Relaxed surfaces of CaZn2Ba2 (I4/mmm)

Miller indices refer to the conventional cell with roughly a = 4.0 Å, c = 21.9 Å. A slab's termination, or an adsorbate's site, needn't be the most stable one. Unless it was free, the lattice is the bulk crystal's, which may come from another functional.

A (001) slab (2 Ba, 1 Ca and 2 Zn atoms), relaxed in RPBE:
5
Lattice="3.9488 0 0 0 3.9488 0 0 0 23.3264" pbc="T T F"
Ba 0 0 7.841
Zn 1.974 1.974 9.9
Ca 0 0 11.663
Zn 1.974 1.974 13.427
Ba 0 0 15.486

A (001) slab with N added as an adsorbate (4 Ba, 2 Ca, 1 N and 4 Zn atoms), relaxed in RPBE with the first 6 atoms held:
11
Lattice="3.9488 3.9488 0 -3.9488 3.9488 0 0 0 23.3264" pbc="T T F"
Ba 0 0 6.591
Ba 0 3.949 6.591
Zn -1.974 1.974 8.65
Zn 1.974 1.974 8.65
Ca 0 0 10.413
Ca 0 3.949 10.413
Zn -1.957 5.923 12.162
Zn 1.959 5.923 12.303
N -1.923 1.974 14.24
Ba -0.022 3.941 14.484
Ba 3.927 3.956 14.484
